Relaxed structures from a DFT study of the fcc Rh(111) / 2 atomic planes of hcp Ru(0001) / fcc Rh(111) junction

They can include metastable forms and reference structures, such as a clean host or a free molecule. Learned potentials proposed many of the starting structures, and made any amorphous part.

The stack (Rh40Ru8), relaxed in r2SCAN under constraints:
48
Lattice="5.3861 0 0 -2.693 4.6645 0 0 0 38" pbc="T T F"
Rh 0 1.555 6.5
Rh 2.693 1.555 6.5
Rh -1.347 3.887 6.5
Rh 1.347 3.887 6.5
Rh 1.347 0.777 8.692
Rh 4.04 0.777 8.692
Rh 0 3.11 8.692
Rh 2.693 3.11 8.692
Rh 0.002 0.001 10.858
Rh 2.695 0.001 10.858
Rh -1.344 2.333 10.858
Rh 1.349 2.333 10.858
Rh 0.002 1.556 13.059
Rh 2.695 1.556 13.059
Rh -1.344 3.889 13.059
Rh 1.349 3.889 13.059
Rh 1.35 0.78 15.277
Rh 4.043 0.78 15.277
Rh 0.003 3.113 15.277
Rh 2.696 3.113 15.277
Ru 0.006 1.557 17.437
Ru 2.699 1.557 17.437
Ru -1.341 3.889 17.437
Ru 1.352 3.889 17.437
Ru 1.353 0.778 19.508
Ru 4.046 0.778 19.508
Ru 0.006 3.11 19.508
Ru 2.699 3.11 19.508
Rh 0.006 1.554 21.668
Rh 2.699 1.554 21.668
Rh -1.34 3.886 21.668
Rh 1.353 3.886 21.668
Rh 1.35 0.777 23.887
Rh 4.043 0.777 23.887
Rh 0.004 3.109 23.887
Rh 2.697 3.109 23.887
Rh -1.346 2.331 26.087
Rh 1.348 2.331 26.087
Rh -2.692 4.663 26.087
Rh 0.001 4.663 26.087
Rh 0.001 1.554 28.253
Rh 2.694 1.554 28.253
Rh -1.346 3.886 28.253
Rh 1.347 3.886 28.253
Rh 1.347 0.777 30.445
Rh 4.041 0.777 30.445
Rh 0.001 3.109 30.445
Rh 2.694 3.109 30.445

The stack (Rh40Ru8), relaxed in r2SCAN under constraints:
48
Lattice="5.3861 0 0 -2.693 4.6645 0 0 0 38" pbc="T T F"
Rh 0 1.555 6.5
Rh 2.693 1.555 6.5
Rh -1.347 3.887 6.5
Rh 1.347 3.887 6.5
Rh 1.347 0.777 8.692
Rh 4.04 0.777 8.692
Rh 0 3.11 8.692
Rh 2.693 3.11 8.692
Rh 0.002 0.002 10.859
Rh 2.695 0.002 10.859
Rh -1.345 2.334 10.859
Rh 1.348 2.334 10.859
Rh 0 1.558 13.06
Rh 2.693 1.558 13.06
Rh -1.346 3.89 13.06
Rh 1.347 3.89 13.06
Rh 1.346 0.782 15.279
Rh 4.039 0.782 15.279
Rh 0 3.114 15.279
Rh 2.693 3.114 15.279
Ru 0.001 1.558 17.436
Ru 2.694 1.558 17.436
Ru -1.345 3.89 17.436
Ru 1.348 3.89 17.436
Ru 1.349 0.779 19.51
Ru 4.042 0.779 19.51
Ru 0.002 3.112 19.51
Ru 2.695 3.112 19.51
Rh 0.004 1.555 21.675
Rh 2.697 1.555 21.675
Rh -1.343 3.887 21.675
Rh 1.35 3.887 21.675
Rh -1.342 2.33 23.907
Rh 1.352 2.33 23.907
Rh -2.688 4.663 23.907
Rh 0.005 4.663 23.907
Rh 1.354 0.774 26.106
Rh 4.047 0.774 26.106
Rh 0.007 3.107 26.106
Rh 2.7 3.107 26.106
Rh 0.005 1.55 28.271
Rh 2.698 1.55 28.271
Rh -1.341 3.882 28.271
Rh 1.352 3.882 28.271
Rh -1.341 2.327 30.463
Rh 1.352 2.327 30.463
Rh -2.688 4.66 30.463
Rh 0.005 4.66 30.463

The stack (Rh40Ru8), relaxed in r2SCAN under constraints:
48
Lattice="5.3861 0 0 -2.693 4.6645 0 0 0 38" pbc="T T F"
Rh 0 1.555 6.5
Rh 2.693 1.555 6.5
Rh -1.347 3.887 6.5
Rh 1.347 3.887 6.5
Rh 1.347 0.777 8.692
Rh 4.04 0.777 8.692
Rh 0 3.11 8.692
Rh 2.693 3.11 8.692
Rh 0.002 0.002 10.857
Rh 2.695 0.002 10.857
Rh -1.345 2.334 10.857
Rh 1.348 2.334 10.857
Rh 0 1.558 13.056
Rh 2.693 1.558 13.056
Rh -1.347 3.89 13.056
Rh 1.346 3.89 13.056
Rh 1.345 0.782 15.288
Rh 4.038 0.782 15.288
Rh -0.002 3.115 15.288
Rh 2.691 3.115 15.288
Ru -0.003 0.007 17.453
Ru 2.69 0.007 17.453
Ru -1.35 2.339 17.453
Ru 1.343 2.339 17.453
Ru 1.342 0.786 19.527
Ru 4.035 0.786 19.527
Ru -0.004 3.118 19.527
Ru 2.689 3.118 19.527
Rh 2.687 0.009 21.684
Rh 5.38 0.009 21.684
Rh 1.341 2.341 21.684
Rh 4.034 2.341 21.684
Rh 1.341 0.785 23.903
Rh 4.034 0.785 23.903
Rh -0.006 3.117 23.903
Rh 2.687 3.117 23.903
Rh -0.004 1.562 26.104
Rh 2.689 1.562 26.104
Rh -1.351 3.894 26.104
Rh 1.342 3.894 26.104
Rh 2.687 0.005 28.271
Rh 5.38 0.005 28.271
Rh 1.341 2.337 28.271
Rh 4.034 2.337 28.271
Rh 1.341 0.782 30.463
Rh 4.034 0.782 30.463
Rh -0.006 3.115 30.463
Rh 2.687 3.115 30.463

The stack (Rh40Ru8), relaxed in r2SCAN under constraints:
48
Lattice="5.3861 0 0 -2.693 4.6645 0 0 0 38" pbc="T T F"
Rh 0 1.555 6.5
Rh 2.693 1.555 6.5
Rh -1.347 3.887 6.5
Rh 1.347 3.887 6.5
Rh 1.347 0.777 8.692
Rh 4.04 0.777 8.692
Rh 0 3.11 8.692
Rh 2.693 3.11 8.692
Rh 0.002 0.002 10.859
Rh 2.695 0.002 10.859
Rh -1.344 2.334 10.859
Rh 1.349 2.334 10.859
Rh 0 1.557 13.058
Rh 2.693 1.557 13.058
Rh -1.347 3.89 13.058
Rh 1.346 3.89 13.058
Rh 1.347 0.782 15.279
Rh 4.04 0.782 15.279
Rh 0 3.114 15.279
Rh 2.693 3.114 15.279
Ru 0.001 1.559 17.441
Ru 2.694 1.559 17.441
Ru -1.345 3.891 17.441
Ru 1.348 3.891 17.441
Ru 1.348 0.781 19.515
Ru 4.041 0.781 19.515
Ru 0.001 3.113 19.515
Ru 2.694 3.113 19.515
Rh 0.002 1.557 21.663
Rh 2.695 1.557 21.663
Rh -1.344 3.889 21.663
Rh 1.349 3.889 21.663
Rh 1.348 0.777 23.89
Rh 4.041 0.777 23.89
Rh 0.001 3.109 23.89
Rh 2.694 3.109 23.89
Rh 0.001 1.552 26.093
Rh 2.694 1.552 26.093
Rh -1.345 3.884 26.093
Rh 1.348 3.884 26.093
Rh 1.346 2.329 28.257
Rh 4.039 2.329 28.257
Rh 0 4.661 28.257
Rh 2.693 4.661 28.257
Rh 1.346 0.774 30.448
Rh 4.039 0.774 30.448
Rh 0 3.106 30.448
Rh 2.693 3.106 30.448

The stack (Rh40Ru8), relaxed in r2SCAN under constraints:
48
Lattice="5.3861 0 0 -2.693 4.6645 0 0 0 38" pbc="T T F"
Rh 0 1.555 6.5
Rh 2.693 1.555 6.5
Rh -1.347 3.887 6.5
Rh 1.347 3.887 6.5
Rh 1.347 0.777 8.692
Rh 4.04 0.777 8.692
Rh 0 3.11 8.692
Rh 2.693 3.11 8.692
Rh 0.001 0.002 10.859
Rh 2.694 0.002 10.859
Rh -1.345 2.334 10.859
Rh 1.348 2.334 10.859
Rh -0.001 1.557 13.06
Rh 2.692 1.557 13.06
Rh -1.347 3.889 13.06
Rh 1.346 3.889 13.06
Rh 1.345 0.782 15.28
Rh 4.038 0.782 15.28
Rh -0.001 3.114 15.28
Rh 2.692 3.114 15.28
Ru 0 1.558 17.438
Ru 2.693 1.558 17.438
Ru -1.347 3.891 17.438
Ru 1.346 3.891 17.438
Ru 1.347 0.78 19.513
Ru 4.04 0.78 19.513
Ru 0 3.112 19.513
Ru 2.693 3.112 19.513
Rh 0.002 1.557 21.668
Rh 2.695 1.557 21.668
Rh -1.344 3.889 21.668
Rh 1.349 3.889 21.668
Rh 0.001 0.002 23.909
Rh 2.694 0.002 23.909
Rh -1.345 2.334 23.909
Rh 1.348 2.334 23.909
Rh 0.001 1.558 26.113
Rh 2.694 1.558 26.113
Rh -1.346 3.89 26.113
Rh 1.347 3.89 26.113
Rh 1.35 0.78 28.274
Rh 4.043 0.78 28.274
Rh 0.004 3.113 28.274
Rh 2.697 3.113 28.274
Rh 0.004 0.003 30.465
Rh 2.697 0.003 30.465
Rh -1.343 2.335 30.465
Rh 1.35 2.335 30.465

The stack (Rh40Ru8), relaxed in r2SCAN under constraints:
48
Lattice="5.3861 0 0 -2.693 4.6645 0 0 0 38" pbc="T T F"
Rh 0 1.555 6.5
Rh 2.693 1.555 6.5
Rh -1.347 3.887 6.5
Rh 1.347 3.887 6.5
Rh 1.347 0.777 8.692
Rh 4.04 0.777 8.692
Rh 0 3.11 8.692
Rh 2.693 3.11 8.692
Rh 0.003 0.002 10.857
Rh 2.696 0.002 10.857
Rh -1.344 2.334 10.857
Rh 1.349 2.334 10.857
Rh 0 1.557 13.058
Rh 2.693 1.557 13.058
Rh -1.346 3.89 13.058
Rh 1.347 3.89 13.058
Rh 1.344 0.782 15.289
Rh 4.037 0.782 15.289
Rh -0.002 3.114 15.289
Rh 2.691 3.114 15.289
Ru -0.004 0.007 17.452
Ru 2.689 0.007 17.452
Ru -1.351 2.339 17.452
Ru 1.342 2.339 17.452
Ru 1.341 0.785 19.529
Ru 4.034 0.785 19.529
Ru -0.005 3.118 19.529
Ru 2.688 3.118 19.529
Rh 2.686 0.01 21.691
Rh 5.379 0.01 21.691
Rh 1.339 2.342 21.691
Rh 4.032 2.342 21.691
Rh -0.01 1.567 23.923
Rh 2.683 1.567 23.923
Rh -1.356 3.899 23.923
Rh 1.337 3.899 23.923
Rh 1.335 0.79 26.123
Rh 4.028 0.79 26.123
Rh -0.012 3.123 26.123
Rh 2.681 3.123 26.123
Rh 2.684 0.015 28.289
Rh 5.377 0.015 28.289
Rh 1.337 2.347 28.289
Rh 4.03 2.347 28.289
Rh -0.009 1.57 30.48
Rh 2.684 1.57 30.48
Rh -1.356 3.902 30.48
Rh 1.337 3.902 30.48

One of the parted halves (Rh20Ru8), relaxed in r2SCAN with the first 8 atoms held:
28
Lattice="5.3861 0 0 -2.693 4.6645 0 0 0 38" pbc="T T F"
Rh 0 1.555 6.5
Rh 2.693 1.555 6.5
Rh -1.347 3.887 6.5
Rh 1.347 3.887 6.5
Rh 1.347 0.777 8.692
Rh 4.04 0.777 8.692
Rh 0 3.11 8.692
Rh 2.693 3.11 8.692
Rh 0 0.002 10.858
Rh 2.693 0.002 10.858
Rh -1.347 2.334 10.858
Rh 1.346 2.334 10.858
Rh -0.001 1.555 13.062
Rh 2.693 1.555 13.062
Rh -1.347 3.887 13.062
Rh 1.346 3.887 13.062
Rh 1.347 0.782 15.276
Rh 4.04 0.782 15.275
Rh 0.001 3.114 15.276
Rh 2.694 3.114 15.275
Ru 0.001 1.556 17.437
Ru 2.694 1.556 17.436
Ru -1.346 3.888 17.437
Ru 1.348 3.888 17.436
Ru 1.349 0.777 19.466
Ru 4.042 0.778 19.466
Ru 0.002 3.11 19.466
Ru 2.696 3.11 19.466

One of the parted halves (Rh20), relaxed in r2SCAN with the first 8 atoms held:
20
Lattice="5.3861 0 0 -2.693 4.6645 0 0 0 38" pbc="T T F"
Rh 0.001 1.554 28.253
Rh 2.694 1.554 28.253
Rh -1.346 3.886 28.253
Rh 1.347 3.886 28.253
Rh 1.347 0.777 30.445
Rh 4.041 0.777 30.445
Rh 0.001 3.109 30.445
Rh 2.694 3.109 30.445
Rh 0 1.556 21.735
Rh 2.694 1.556 21.735
Rh -1.346 3.888 21.734
Rh 1.347 3.888 21.735
Rh 1.344 0.774 23.883
Rh 4.038 0.775 23.883
Rh -0.003 3.106 23.883
Rh 2.691 3.107 23.882
Rh 1.345 2.329 26.071
Rh 4.039 2.33 26.071
Rh -0.001 4.662 26.071
Rh 2.693 4.662 26.071
